Relaxed structures from a DFT study of the reaction AlCH3(g) → AlCH3* (adsorption of a growth species) on clean AlN(10-10)

They can include metastable forms and reference structures, such as a clean host or a free molecule. Learned potentials proposed many of the starting structures, and made any amorphous part.

A slab (Al49CH19N48), relaxed in r2SCAN+rVV10 with the first 48 atoms held:
117
Lattice="12.4152 0 0 0 9.9456 0 0 0 25" pbc="T T F"
H 0 4.48 6
H 3.104 4.48 6
H 6.208 4.48 6
H 9.311 4.48 6
H 0 9.453 6
H 3.104 9.453 6
H 6.208 9.453 6
H 9.311 9.453 6
H 0 2.213 6.542
H 3.104 2.213 6.542
H 6.208 2.213 6.542
H 9.311 2.213 6.542
H 0 7.186 6.542
H 3.104 7.186 6.542
H 6.208 7.186 6.542
H 9.311 7.186 6.542
Al 0 0 7.501
Al 3.104 0 7.501
Al 6.208 0 7.501
Al 9.311 0 7.501
N 0 1.898 7.501
N 3.104 1.898 7.501
N 6.208 1.898 7.501
N 9.311 1.898 7.501
Al 0 4.973 7.501
Al 3.104 4.973 7.501
Al 6.208 4.973 7.501
Al 9.311 4.973 7.501
N 0 6.871 7.501
N 3.104 6.871 7.501
N 6.208 6.871 7.501
N 9.311 6.871 7.501
Al 1.552 2.486 8.397
Al 4.656 2.486 8.397
Al 7.76 2.486 8.397
Al 10.863 2.486 8.397
N 1.552 4.385 8.397
N 4.656 4.385 8.397
N 7.76 4.385 8.397
N 10.863 4.385 8.397
Al 1.552 7.459 8.397
Al 4.656 7.459 8.397
Al 7.76 7.459 8.397
Al 10.863 7.459 8.397
N 1.552 9.357 8.397
N 4.656 9.357 8.397
N 7.76 9.357 8.397
N 10.863 9.357 8.397
N 1.563 1.886 10.199
N 4.644 1.874 10.156
N 7.772 1.874 10.156
N 10.853 1.886 10.199
Al 1.559 4.928 10.216
Al 4.639 4.942 10.172
Al 7.777 4.942 10.172
Al 10.856 4.928 10.216
N 1.555 6.843 10.186
N 4.648 6.846 10.173
N 7.767 6.846 10.173
N 10.86 6.843 10.186
Al 1.553 9.917 10.202
Al 4.65 9.917 10.188
Al 7.765 9.917 10.188
Al 10.862 9.917 10.202
Al 6.208 2.461 11.005
N 6.208 4.357 11.007
Al 6.208 7.471 11.01
N 6.208 9.33 11.049
Al 0 2.481 11.067
Al 3.134 2.474 11.092
Al 9.281 2.474 11.092
N 0 4.366 11.11
N 3.129 4.365 11.126
N 9.286 4.364 11.126
Al 0 7.452 11.055
Al 3.104 7.457 11.056
Al 9.311 7.457 11.057
N 0 9.34 11.091
N 3.105 9.345 11.095
N 9.31 9.345 11.095
N 6.208 1.823 12.73
Al 6.208 4.961 12.748
N 6.208 6.836 12.832
N 0 1.861 12.91
N 3.159 1.882 12.947
N 9.256 1.882 12.948
N 0 6.821 12.897
N 3.121 6.809 12.902
N 9.295 6.809 12.902
Al 6.208 9.905 12.901
Al 0 4.917 12.988
Al 3.148 4.903 13.001
Al 9.267 4.903 13.001
Al 0 9.898 12.966
Al 3.112 9.919 12.972
Al 9.303 9.918 12.972
Al 1.56 7.56 13.534
Al 4.668 7.583 13.514
Al 7.747 7.582 13.515
Al 10.855 7.56 13.533
Al 1.573 2.586 13.556
Al 10.842 2.586 13.556
Al 4.788 2.467 13.729
Al 7.627 2.467 13.728
N 1.558 9.312 13.722
N 4.671 9.325 13.707
N 7.744 9.324 13.708
N 10.857 9.312 13.722
N 1.575 4.342 13.751
N 4.782 4.347 13.774
N 7.633 4.347 13.775
N 10.84 4.341 13.751
Al 6.206 4.135 15.188
H 6.304 6.52 16.162
C 6.192 5.51 16.585
H 5.255 5.514 17.149
H 7.003 5.392 17.308

A slab (Al49CH19N48), relaxed in r2SCAN+rVV10 with the first 48 atoms held:
117
Lattice="12.4152 0 0 0 9.9456 0 0 0 25" pbc="T T F"
H 0 4.48 6
H 3.104 4.48 6
H 6.208 4.48 6
H 9.311 4.48 6
H 0 9.453 6
H 3.104 9.453 6
H 6.208 9.453 6
H 9.311 9.453 6
H 0 2.213 6.542
H 3.104 2.213 6.542
H 6.208 2.213 6.542
H 9.311 2.213 6.542
H 0 7.186 6.542
H 3.104 7.186 6.542
H 6.208 7.186 6.542
H 9.311 7.186 6.542
Al 0 0 7.501
Al 3.104 0 7.501
Al 6.208 0 7.501
Al 9.311 0 7.501
N 0 1.898 7.501
N 3.104 1.898 7.501
N 6.208 1.898 7.501
N 9.311 1.898 7.501
Al 0 4.973 7.501
Al 3.104 4.973 7.501
Al 6.208 4.973 7.501
Al 9.311 4.973 7.501
N 0 6.871 7.501
N 3.104 6.871 7.501
N 6.208 6.871 7.501
N 9.311 6.871 7.501
Al 1.552 2.486 8.397
Al 4.656 2.486 8.397
Al 7.76 2.486 8.397
Al 10.863 2.486 8.397
N 1.552 4.385 8.397
N 4.656 4.385 8.397
N 7.76 4.385 8.397
N 10.863 4.385 8.397
Al 1.552 7.459 8.397
Al 4.656 7.459 8.397
Al 7.76 7.459 8.397
Al 10.863 7.459 8.397
N 1.552 9.357 8.397
N 4.656 9.357 8.397
N 7.76 9.357 8.397
N 10.863 9.357 8.397
N 1.562 1.878 10.181
N 4.656 1.875 10.17
N 7.75 1.878 10.181
N 10.863 1.875 10.182
Al 1.553 4.933 10.197
Al 4.656 4.934 10.194
Al 7.759 4.933 10.197
Al 10.864 4.935 10.197
N 1.549 6.848 10.177
N 4.656 6.847 10.174
N 7.762 6.848 10.177
N 10.863 6.85 10.179
Al 1.553 9.918 10.195
Al 4.655 9.922 10.184
Al 7.758 9.918 10.195
Al 10.863 9.912 10.202
Al 3.103 7.439 11.037
Al 6.208 7.438 11.037
Al 0 7.456 11.045
Al 9.312 7.455 11.045
Al 0.007 2.479 11.051
Al 3.126 2.493 11.072
Al 6.185 2.493 11.072
Al 9.305 2.479 11.051
N 0 4.365 11.087
N 3.105 4.377 11.083
N 6.206 4.377 11.083
N 9.312 4.365 11.087
N 0.006 9.341 11.098
N 3.117 9.327 11.091
N 6.194 9.326 11.089
N 9.305 9.341 11.098
N 0.002 1.852 12.893
N 3.116 1.862 12.866
N 6.196 1.862 12.865
N 9.309 1.853 12.893
N 0.002 6.828 12.879
N 3.104 6.829 12.876
N 6.208 6.828 12.875
N 9.31 6.828 12.879
Al 3.072 9.931 12.902
Al 6.24 9.93 12.899
Al 0.004 4.922 12.957
Al 3.124 4.898 12.961
Al 6.187 4.898 12.961
Al 9.307 4.922 12.956
Al 0.001 9.901 12.975
Al 9.31 9.901 12.975
Al 1.572 2.592 13.524
Al 7.74 2.593 13.523
Al 10.863 2.6 13.529
Al 4.656 7.5 13.532
Al 1.552 7.558 13.522
Al 7.759 7.558 13.522
Al 10.863 7.559 13.526
N 1.555 4.345 13.721
N 4.656 4.344 13.742
N 7.757 4.345 13.72
N 10.863 4.35 13.724
N 1.572 9.312 13.743
N 7.738 9.312 13.742
N 10.863 9.308 13.738
N 4.656 9.3 13.8
Al 4.656 2.529 13.87
Al 4.673 0.377 15.408
H 4.821 8.155 16.835
C 4.724 9.228 17.035
H 3.819 9.362 17.636
H 5.563 9.513 17.676

A slab (Al49CH19N48), relaxed in r2SCAN+rVV10 with the first 48 atoms held:
117
Lattice="12.4152 0 0 0 9.9456 0 0 0 25" pbc="T T F"
H 0 4.48 6
H 3.104 4.48 6
H 6.208 4.48 6
H 9.311 4.48 6
H 0 9.453 6
H 3.104 9.453 6
H 6.208 9.453 6
H 9.311 9.453 6
H 0 2.213 6.542
H 3.104 2.213 6.542
H 6.208 2.213 6.542
H 9.311 2.213 6.542
H 0 7.186 6.542
H 3.104 7.186 6.542
H 6.208 7.186 6.542
H 9.311 7.186 6.542
Al 0 0 7.501
Al 3.104 0 7.501
Al 6.208 0 7.501
Al 9.311 0 7.501
N 0 1.898 7.501
N 3.104 1.898 7.501
N 6.208 1.898 7.501
N 9.311 1.898 7.501
Al 0 4.973 7.501
Al 3.104 4.973 7.501
Al 6.208 4.973 7.501
Al 9.311 4.973 7.501
N 0 6.871 7.501
N 3.104 6.871 7.501
N 6.208 6.871 7.501
N 9.311 6.871 7.501
Al 1.552 2.486 8.397
Al 4.656 2.486 8.397
Al 7.76 2.486 8.397
Al 10.863 2.486 8.397
N 1.552 4.385 8.397
N 4.656 4.385 8.397
N 7.76 4.385 8.397
N 10.863 4.385 8.397
Al 1.552 7.459 8.397
Al 4.656 7.459 8.397
Al 7.76 7.459 8.397
Al 10.863 7.459 8.397
N 1.552 9.357 8.397
N 4.656 9.357 8.397
N 7.76 9.357 8.397
N 10.863 9.357 8.397
N 1.551 1.879 10.184
N 4.661 1.88 10.182
N 7.759 1.874 10.17
N 10.86 1.879 10.178
Al 1.551 4.935 10.203
Al 4.654 4.934 10.195
Al 7.758 4.94 10.185
Al 10.866 4.935 10.192
N 1.552 6.846 10.18
N 4.657 6.845 10.18
N 7.759 6.848 10.177
N 10.863 6.845 10.179
Al 1.552 9.912 10.198
Al 4.655 9.916 10.195
Al 7.759 9.914 10.193
Al 10.864 9.916 10.194
Al 0 7.455 11.048
Al 3.104 7.455 11.048
Al 6.208 7.461 11.043
Al 9.311 7.462 11.04
Al 3.109 2.48 11.054
Al 6.224 2.472 11.066
Al 9.297 2.471 11.06
Al 12.409 2.48 11.055
N 3.107 4.366 11.097
N 6.215 4.363 11.083
N 9.306 4.363 11.075
N 12.41 4.366 11.098
N 0 9.34 11.088
N 3.104 9.34 11.088
N 6.206 9.34 11.081
N 9.313 9.339 11.078
N 3.11 1.858 12.894
N 6.219 1.857 12.878
N 9.304 1.853 12.861
N 12.406 1.859 12.896
Al 6.196 4.927 12.908
Al 9.326 4.93 12.892
N 3.105 6.821 12.886
N 6.212 6.825 12.881
N 9.308 6.826 12.876
N 12.412 6.82 12.886
Al 6.203 9.907 12.95
Al 9.317 9.906 12.945
Al 3.108 4.92 12.972
Al 12.408 4.919 12.974
Al 3.104 9.9 12.961
Al 12.414 9.901 12.961
Al 1.551 2.59 13.534
Al 4.676 2.581 13.543
Al 10.836 2.577 13.548
Al 1.551 7.564 13.526
Al 4.657 7.567 13.524
Al 7.761 7.582 13.528
Al 10.861 7.568 13.522
N 1.55 4.341 13.739
N 4.676 4.341 13.736
N 10.835 4.34 13.74
N 7.765 4.354 13.707
N 1.551 9.314 13.725
N 4.657 9.313 13.723
N 7.761 9.329 13.706
N 10.862 9.314 13.722
Al 7.768 2.424 13.768
Al 7.897 4.104 15.556
H 8.839 6.38 16.199
H 7.066 6.406 16.268
C 7.956 5.815 16.528
H 7.998 5.777 17.617
